Relaxed structures from a DFT study of the aqueous equilibrium [Hf(OH)4(H2O)2] + C5H8O2 ⇌ [Hf(C5H7O2)(OH)3(H2O)] + 2 H2O; ligand, in any protonation state: acetylacetonate

They can include metastable forms and fragments. Learned potentials proposed many of the starting structures.

A dissolved species (5 C, 12 H, 1 Hf and 6 O atoms, singlet), relaxed in B3LYP-D4 in a continuum of water:
24
pbc="F F F"
Hf 0.075 -0.234 1.94
C -1.922 1.993 -1.451
C -0.881 1.116 -0.818
O -0.983 0.943 0.451
C 0.132 0.541 -1.602
C 1.175 -0.246 -1.084
C 2.249 -0.775 -1.99
O 1.28 -0.549 0.159
H -1.772 2.106 -2.532
H -1.902 2.985 -0.97
H -2.92 1.563 -1.261
H 0.13 0.745 -2.671
H 2.274 -1.875 -1.917
H 3.228 -0.407 -1.643
H 2.096 -0.48 -3.035
O -1.28 -1.83 0.873
O 1.402 1.131 2.6
O -1.415 0.238 3.221
O 0.8 -1.863 2.887
H 2.248 1.295 2.16
H 0.601 -2.794 2.726
H -1.45 -1.705 -0.076
H -2.132 0.864 3.055
H -1.034 -2.763 0.978

A dissolved species (5 C, 10 H, 1 Hf and 5 O atoms, singlet), relaxed in B3LYP-D4 in a continuum of water:
21
pbc="F F F"
Hf -0.081 0.374 2.059
C -2.27 0.832 -1.83
C -1.123 0.415 -0.961
O -1.238 0.692 0.294
C -0.009 -0.236 -1.507
C 1.093 -0.656 -0.743
C 2.257 -1.344 -1.39
O 1.166 -0.48 0.527
H -2.42 1.921 -1.734
H -3.191 0.347 -1.468
H -2.109 0.574 -2.884
H 0.003 -0.425 -2.579
H 2.396 -2.334 -0.924
H 3.174 -0.763 -1.192
H 2.122 -1.461 -2.472
O -0.143 -1.364 3.05
O 1.438 1.541 2.649
O -1.531 1.32 3.062
H 0.48 -2.082 2.868
H 2.348 1.383 2.361
H -2.362 1.745 2.815

A dissolved species (5 C, 14 H, 1 Hf and 7 O atoms, singlet), relaxed in B3LYP-D4 in a continuum of water:
27
pbc="F F F"
Hf -0.348 1.214 -1.16
C -1.581 -1.537 2.294
C -0.607 -0.787 1.429
O -1.112 -0.012 0.549
C 0.778 -0.951 1.614
C 1.736 -0.24 0.879
C 3.2 -0.419 1.169
O 1.448 0.592 -0.055
H -1.08 -2.181 3.028
H -2.228 -0.816 2.82
H -2.236 -2.15 1.653
H 1.12 -1.634 2.389
H 3.637 0.556 1.443
H 3.712 -0.756 0.253
H 3.381 -1.14 1.977
O 0.109 -0.937 -1.942
O -1.31 2.718 -0.182
O -0.839 1.415 -3.166
O -2.586 0.455 -1.528
O 1.078 2.595 -1.715
H -0.162 1.881 -3.676
H 1.81 2.697 -1.091
H -2.091 2.499 0.345
H -2.82 -0.284 -0.943
H 0.218 -1.66 -1.302
H -2.76 0.162 -2.437
H -0.466 -1.28 -2.645

A dissolved species (5 C, 12 H, 1 Hf and 6 O atoms, singlet), relaxed in B3LYP-D4 in a continuum of water:
24
pbc="F F F"
Hf -1.37 0.681 -1.162
C 2.18 1.669 1.46
C 1.259 0.765 0.693
O 0.294 1.339 0.07
C 1.476 -0.622 0.679
C 0.68 -1.532 -0.037
C 1.003 -2.997 -0.026
O -0.342 -1.18 -0.729
H 2.984 1.118 1.964
H 2.617 2.41 0.769
H 1.594 2.232 2.206
H 2.324 -1.014 1.24
H 1.175 -3.337 -1.061
H 0.133 -3.556 0.356
H 1.885 -3.226 0.586
O -2.189 0.294 1.011
O -3.084 -0.255 -1.67
O -2.042 2.587 -1.113
O -0.498 0.784 -2.976
H -3.123 0.503 1.176
H -1.692 0.701 1.74
H -3.679 -0.761 -1.101
H -1.592 3.342 -0.713
H 0.007 0.055 -3.361

A dissolved species with 12 outer waters (5 C, 36 H, 1 Hf and 18 O atoms, singlet), relaxed in B3LYP-D4 in a continuum of water:
60
pbc="F F F"
Hf 0.122 -0.732 -0.541
C 3.339 0.119 2.537
C 2.374 -0.729 1.763
O 1.768 -0.157 0.78
C 2.193 -2.078 2.102
C 1.402 -2.974 1.362
C 1.372 -4.431 1.716
O 0.689 -2.619 0.357
H 3.712 -0.395 3.432
H 4.193 0.373 1.888
H 2.854 1.065 2.82
H 2.756 -2.471 2.947
H 1.722 -5.018 0.85
H 0.331 -4.734 1.911
H 1.994 -4.663 2.59
O -1.021 -0.367 1.392
O -1.567 -1.607 -1.222
O -0.284 1.283 -0.887
O 1.221 -0.896 -2.21
H -1.979 -0.087 1.261
H -0.639 0.255 2.074
H -2.264 -2.012 -0.664
H 0.165 1.665 -1.657
H 1.874 -0.209 -2.484
O -2.972 1.679 -1.331
H -1.999 1.592 -1.175
H -3.135 1.042 -2.058
O 3.207 2.014 -0.357
H 2.661 1.331 0.087
H 2.817 2.878 -0.086
O 2.805 1.272 -2.958
H 2.959 1.621 -2.046
H 2.043 1.784 -3.307
O 2.071 4.421 0.447
H 1.946 5.026 -0.299
H 1.169 4.061 0.639
O -0.387 -0.135 -4.386
H -1.32 -0.231 -4.089
H 0.143 -0.498 -3.638
O -0.282 3.151 0.99
H -0.321 2.451 0.271
H -1.114 3.644 0.927
O 0.512 2.422 -4.098
H 0.084 1.535 -4.225
H -0.133 2.95 -3.603
O -2.893 -0.415 -3.198
H -3.589 -0.99 -3.548
H -2.444 -0.934 -2.469
O -0.059 1.442 3.098
H -0.698 1.652 3.796
H -0.149 2.171 2.433
O -3.559 0.25 0.947
H -3.458 0.754 0.101
H -3.81 -0.662 0.689
O -3.608 -2.523 0.476
H -4.222 -3.255 0.318
H -3.085 -2.765 1.279
O -1.849 -2.789 2.568
H -1.432 -1.956 2.255
H -2.227 -2.569 3.433

A dissolved species with 12 outer waters (5 C, 36 H, 1 Hf and 18 O atoms, singlet), relaxed in B3LYP-D4 in a continuum of water:
60
pbc="F F F"
Hf 0.292 -0.419 0.009
C 3.794 0.147 2.818
C 2.853 -0.624 1.941
O 1.964 0.067 1.309
C 2.973 -2.016 1.839
C 2.164 -2.826 1.021
C 2.404 -4.305 0.941
O 1.203 -2.367 0.309
H 4.518 -0.505 3.32
H 4.331 0.894 2.211
H 3.213 0.703 3.572
H 3.763 -2.5 2.411
H 2.613 -4.578 -0.107
H 1.484 -4.836 1.235
H 3.237 -4.629 1.577
O -0.73 -0.773 1.988
O -1.389 -1.348 -0.764
O -0.353 1.519 0.079
O 1.2 -0.236 -1.77
H -1.724 -0.676 1.969
H -0.415 -0.239 2.772
H -2.062 -1.699 -0.163
H -0.105 2.197 -0.59
H 1.445 -0.975 -2.375
O -0.75 -3.361 -2.486
H -1.482 -3.434 -3.116
H -1.015 -2.632 -1.865
O 0.033 0.833 3.981
H -0.538 0.767 4.761
H -0.261 1.655 3.506
O 0.176 3.36 -1.944
H -0.057 2.689 -2.63
H -0.534 4.018 -1.981
O 0.574 -0.49 -5.562
H -0.173 -0.838 -6.072
H 0.172 0.14 -4.914
O -0.664 2.89 2.372
H -0.576 2.374 1.525
H -1.595 3.204 2.363
O -2.753 0.252 -2.474
H -3.365 -0.272 -3.012
H -2.286 -0.399 -1.882
O 2.181 2.938 1.764
H 2.097 1.979 1.587
H 1.283 3.199 2.036
O 1.539 -2.276 -3.62
H 1.219 -1.723 -4.368
H 0.728 -2.723 -3.279
O -0.329 1.153 -3.529
H -1.242 0.881 -3.278
H 0.242 0.661 -2.878
O -3.051 1.638 -0.015
H -2.056 1.608 0.014
H -3.26 1.291 -0.906
O -3.395 3.488 2.013
H -3.579 4.386 1.698
H -3.422 2.924 1.208
O -3.372 -0.419 1.754
H -3.807 -0.084 2.553
H -3.352 0.347 1.124

A dissolved species with 12 outer waters (5 C, 38 H, 1 Hf and 19 O atoms, singlet), relaxed in B3LYP-D4 in a continuum of water:
63
pbc="F F F"
Hf 0.159 -0.72 -0.218
C 4.187 0.596 1.513
C 3.069 -0.359 1.199
O 1.982 0.159 0.752
C 3.251 -1.733 1.421
C 2.248 -2.696 1.235
C 2.508 -4.137 1.566
O 1.078 -2.424 0.791
H 5.111 0.073 1.788
H 4.371 1.247 0.645
H 3.882 1.248 2.348
H 4.216 -2.065 1.802
H 2.361 -4.745 0.658
H 1.765 -4.479 2.306
H 3.519 -4.302 1.958
O -0.482 -0.31 2.023
O -1.466 -2.044 -0.004
O -0.299 1.303 -0.328
O 1.509 -1.22 -1.673
H -0.133 -0.975 2.637
H -1.481 -0.291 2.169
H -1.414 -2.559 0.815
H 0.125 1.875 0.332
H 1.441 -0.771 -2.532
O -1.082 -0.578 -2.127
H -0.592 -0.206 -2.9
H -1.98 -0.142 -2.098
O 0.63 0.418 -3.985
H 0.588 1.336 -3.619
H 0.412 0.489 -4.926
O 1.704 2.935 1.244
H 1.957 2.01 1.04
H 1.872 3.446 0.417
O -3.079 -0.082 2.421
H -3.179 0.896 2.37
H -3.536 -0.447 1.629
O 2.149 4.269 -1.14
H 1.834 5.185 -1.129
H 1.503 3.781 -1.708
O -3.535 0.521 -1.98
H -3.868 -0.115 -1.305
H -3.346 1.341 -1.46
O -2.94 2.684 2.276
H -3.415 3.291 2.862
H -1.991 2.698 2.572
O 1.211 -3.883 -2.367
H 1.364 -2.94 -2.114
H 0.245 -3.997 -2.233
O -2.642 2.66 -0.516
H -1.782 2.168 -0.463
H -2.904 2.751 0.425
O -0.34 2.373 3.013
H -0.313 1.423 2.771
H 0.337 2.766 2.417
O -3.983 -1.249 0.071
H -4.576 -2.015 0.073
H -3.05 -1.613 -0.007
O 0.358 2.695 -2.518
H -0.429 3.198 -2.778
H 0.075 2.158 -1.722
O -1.579 -4.001 -1.867
H -2.043 -3.643 -2.638
H -1.564 -3.254 -1.209

A dissolved species with 12 outer waters (5 C, 38 H, 1 Hf and 19 O atoms, singlet), relaxed in B3LYP-D4 in a continuum of water:
63
pbc="F F F"
Hf 0.378 0.67 0.221
C 3.611 1.561 3.331
C 2.764 0.693 2.444
O 1.97 1.302 1.639
C 2.889 -0.703 2.505
C 2.213 -1.58 1.643
C 2.473 -3.058 1.714
O 1.356 -1.198 0.772
H 4.175 0.974 4.066
H 4.32 2.131 2.707
H 2.972 2.295 3.847
H 3.594 -1.125 3.22
H 2.66 -3.448 0.702
H 1.566 -3.558 2.093
H 3.316 -3.302 2.372
O -0.631 0.191 2.277
O -1.035 -0.752 -0.374
O -0.285 2.559 0.852
O 1.866 0.761 -1.19
H -0.806 -0.773 2.466
H -1.512 0.626 2.267
H -1.018 -1.579 0.134
H 0.052 2.794 1.73
H 1.836 1.505 -1.815
O -0.789 1.61 -1.533
H -0.226 2.207 -2.087
H -1.37 1.114 -2.162
O -0.837 -1.771 -2.824
H -0.888 -1.377 -1.906
H 0.126 -1.715 -3.027
O -2.424 0.364 -3.336
H -2.355 0.778 -4.209
H -1.871 -0.456 -3.378
O -1.107 -2.39 2.824
H -1.068 -2.927 1.993
H -2.003 -2.517 3.169
O 1.044 3.197 -2.747
H 0.922 3.892 -2.053
H 0.864 3.629 -3.596
O 0.601 4.658 -0.521
H 0.019 5.428 -0.435
H 0.161 3.909 -0.021
O -3.541 0.041 -0.593
H -3.547 0.414 -1.491
H -2.593 -0.273 -0.491
O -4.598 -2.474 -0.941
H -4.288 -1.541 -0.819
H -5.291 -2.422 -1.616
O -2.334 -3.861 -1.735
H -1.798 -3.214 -2.247
H -3.161 -3.374 -1.502
O -2.874 1.814 1.57
H -3.199 1.28 0.814
H -2.052 2.238 1.23
O 1.919 -1.377 -2.884
H 2.353 -1.062 -3.691
H 1.925 -0.595 -2.267
O 2.934 3.9 0.882
H 2.195 4.311 0.39
H 2.577 3.03 1.156
O -0.828 -3.842 0.534
H -1.398 -3.866 -0.28
H 0.078 -3.743 0.207
